Relaxed surfaces of LiAl3Rh4 (Im-3m)

Miller indices refer to the conventional cell with roughly a = 5.9 Å. A slab's termination, or an adsorbate's site, needn't be the most stable one. Unless it was free, the lattice is the bulk crystal's, which may come from another functional.

A (110) slab (6 Al, 2 Li and 8 Rh atoms), relaxed in r2SCAN with the first 8 atoms held:
16
Lattice="5.1175 0 0 -1.7058 4.8248 0 0 0 20.6076" pbc="T T F"
Li 0 0 5.686
Al 1.706 2.412 5.937
Rh 2.559 0 6.017
Rh -0.853 2.412 6.017
Rh 0.853 1.206 8.009
Al 3.412 1.206 8.009
Al 0 3.619 8.009
Rh 2.559 3.619 8.009
Al 0 0 10.107
Rh 2.559 0 10.082
Rh -0.853 2.412 10.082
Li 1.706 2.412 10.088
Rh 0.84 1.188 12.153
Al 3.384 1.226 12.173
Al 0.027 3.599 12.173
Rh 2.571 3.637 12.153

A (110) slab with H added as an adsorbate (6 Al, 1 H, 2 Li and 8 Rh atoms), relaxed in r2SCAN with the first 8 atoms held:
17
Lattice="5.1175 0 0 -1.7058 4.8248 0 0 0 20.6076" pbc="T T F"
Rh 0.838 1.186 5.948
Al 3.383 1.227 5.922
Al 0.029 3.598 5.922
Rh 2.573 3.639 5.948
Al 0 0 8.009
Rh 2.559 0 8.009
Rh -0.853 2.412 8.009
Li 1.706 2.412 8.009
Rh 0.831 1.191 10.096
Al 3.387 1.224 10.062
Al 0.006 3.614 10.097
Rh 2.565 3.644 10.096
Rh 2.555 0.028 12.138
Al 1.691 2.423 12.143
Rh 4.237 2.407 12.138
Li 5.105 0.009 12.439
H -0.275 3.813 13.014

A (110) slab with H added as an adsorbate (6 Al, 1 H, 2 Li and 8 Rh atoms), relaxed in r2SCAN with the first 8 atoms held:
17
Lattice="5.1175 0 0 -1.7058 4.8248 0 0 0 20.6076" pbc="T T F"
Li 0 0 5.686
Al 1.706 2.412 5.937
Rh 2.559 0 6.017
Rh -0.853 2.412 6.017
Rh 0.853 1.206 8.009
Al 3.412 1.206 8.009
Al 0 3.619 8.009
Rh 2.559 3.619 8.009
Al 0 0 10.112
Rh 2.557 0.002 10.086
Li 1.702 2.415 10.085
Rh 4.262 2.413 10.086
Rh 0.835 1.177 12.189
Al 3.367 1.238 12.191
Al 0.044 3.587 12.192
Rh 2.58 3.644 12.189
H 4.865 0.178 13.187

A (110) slab with H added as an adsorbate (6 Al, 1 H, 2 Li and 8 Rh atoms), relaxed in r2SCAN with the first 8 atoms held:
17
Lattice="5.1175 0 0 -1.7058 4.8248 0 0 0 20.6076" pbc="T T F"
Rh 0.838 1.186 5.948
Al 3.383 1.227 5.922
Al 0.029 3.598 5.922
Rh 2.573 3.639 5.948
Al 0 0 8.009
Rh 2.559 0 8.009
Rh -0.853 2.412 8.009
Li 1.706 2.412 8.009
Rh 0.815 1.204 10.102
Al 3.386 1.201 10.075
Al -0.01 3.62 10.081
Rh 2.547 3.631 10.1
Rh 2.507 0.004 12.078
Rh 4.26 2.39 12.096
Al 1.713 2.427 12.189
Li 3.375 4.779 12.5
H 3.332 2.991 13.318

A (110) slab with S added as an adsorbate (6 Al, 2 Li, 8 Rh and 1 S atoms), relaxed in r2SCAN with the first 8 atoms held:
17
Lattice="5.1175 0 0 -1.7058 4.8248 0 0 0 20.6076" pbc="T T F"
Rh 0.838 1.186 5.948
Al 3.383 1.227 5.922
Al 0.029 3.598 5.922
Rh 2.573 3.639 5.948
Al 0 0 8.009
Rh 2.559 0 8.009
Rh -0.853 2.412 8.009
Li 1.706 2.412 8.009
Rh 0.847 1.198 10.064
Al 3.403 1.201 10.112
Al -0.002 3.608 10.112
Rh 2.568 3.631 10.077
Rh 2.437 0.04 12.15
Rh -0.775 2.311 12.15
Al 1.807 2.555 12.1
Li 3.305 4.674 12.226
S 0.877 1.241 13.645

A (110) slab with S added as an adsorbate (6 Al, 2 Li, 8 Rh and 1 S atoms), relaxed in r2SCAN with the first 8 atoms held:
17
Lattice="5.1175 0 0 -1.7058 4.8248 0 0 0 20.6076" pbc="T T F"
Rh 0.838 1.186 5.948
Al 3.383 1.227 5.922
Al 0.029 3.598 5.922
Rh 2.573 3.639 5.948
Al 0 0 8.009
Rh 2.559 0 8.009
Rh -0.853 2.412 8.009
Li 1.706 2.412 8.009
Al 0.01 3.611 10.008
Rh 0.851 1.192 10.124
Al 3.41 1.208 10.087
Rh 2.572 3.625 10.124
Rh -0.781 2.419 12.127
Rh 0.871 4.755 12.127
Al 1.718 2.403 12.215
Li -1.693 4.816 12.858
S 3.204 1.353 13.816
